Relaxed structures: P4/mmm CoPt(101) on P4/mmm MnIr(101)

2 cells of CoPt(101) on 1 of MnIr(101), with [11-1] along [1-1-1]; the film is strained by +2.1% and −1.2% in the plane and −0.5% along its normal. The learned potential PET-MAD placed the film on the substrate, for up to three pairs of terminations. DFT then relaxed up to 6 Å on each side of the interface, with the rest of the substrate held and the rest of the film rigid, and the same atoms of each slab alone.

The interface (12 Co, 12 Ir, 12 Mn and 12 Pt atoms), relaxed in r2SCAN+rVV10:
48
Lattice="5.2759 0 0 2.454 4.6704 0 0 0 38.4" pbc="T T F"
Mn 0.675 0.408 7.312
Ir 3.313 0.408 7.312
Ir 1.902 2.743 7.312
Mn 4.54 2.743 7.312
Mn 2.086 1.26 9.486
Ir 4.724 1.26 9.486
Ir 3.313 3.596 9.486
Mn 5.951 3.596 9.486
Mn 3.497 2.113 11.66
Ir 6.135 2.113 11.66
Ir 4.724 4.448 11.66
Mn 7.362 4.448 11.66
Mn 1.064 0.643 13.83
Ir 3.702 0.642 13.824
Ir 2.29 2.979 13.824
Mn 4.928 2.978 13.829
Mn 2.477 1.497 16.007
Ir 5.117 1.498 15.994
Ir 3.706 3.833 15.994
Mn 6.343 3.833 16.007
Mn 3.857 2.331 18.14
Ir 2.649 0.006 18.175
Mn 5.274 0 18.152
Ir 1.237 2.344 18.175
Co 2.441 1.475 20.338
Pt 5.112 1.501 20.346
Pt 3.706 3.827 20.345
Co 6.328 3.825 20.324
Co 1.125 0.68 22.486
Pt 3.765 0.693 22.501
Pt 2.361 3.012 22.5
Co 5.013 3.031 22.508
Co 7.516 4.543 24.645
Co 3.642 2.204 24.654
Pt 6.278 2.202 24.665
Pt 4.869 4.537 24.666
Co 2.281 1.383 26.822
Pt 4.919 1.383 26.822
Pt 3.508 3.718 26.822
Co 6.146 3.718 26.822
Co 0.962 0.585 28.981
Pt 3.6 0.585 28.981
Pt 2.189 2.921 28.981
Co 4.827 2.921 28.981
Co 3.507 2.123 31.139
Pt 6.145 2.123 31.139
Pt 4.734 4.459 31.139
Co 7.372 4.459 31.139

The strained slab of P4/mmm CoPt(101) alone (12 Co and 12 Pt atoms), relaxed in r2SCAN+rVV10:
24
Lattice="5.2759 0 0 2.454 4.6704 0 0 0 24" pbc="T T F"
Pt 5.188 1.54 6.59
Pt 3.777 3.875 6.59
Co 2.505 1.5 6.667
Co 6.37 3.836 6.667
Co 1.157 0.709 8.737
Co 5.021 3.045 8.737
Pt 3.811 0.724 8.773
Pt 2.4 3.06 8.773
Pt 6.355 2.249 10.919
Co 3.713 2.251 10.919
Pt 4.944 4.585 10.919
Co 7.578 4.586 10.919
Co 2.396 1.45 13.079
Pt 5.034 1.45 13.079
Pt 3.623 3.786 13.079
Co 6.261 3.786 13.079
Co 1.076 0.653 15.237
Pt 3.714 0.653 15.237
Pt 2.303 2.989 15.237
Co 4.941 2.989 15.237
Co 3.622 2.191 17.395
Pt 6.26 2.191 17.395
Pt 4.849 4.527 17.395
Co 7.487 4.527 17.395
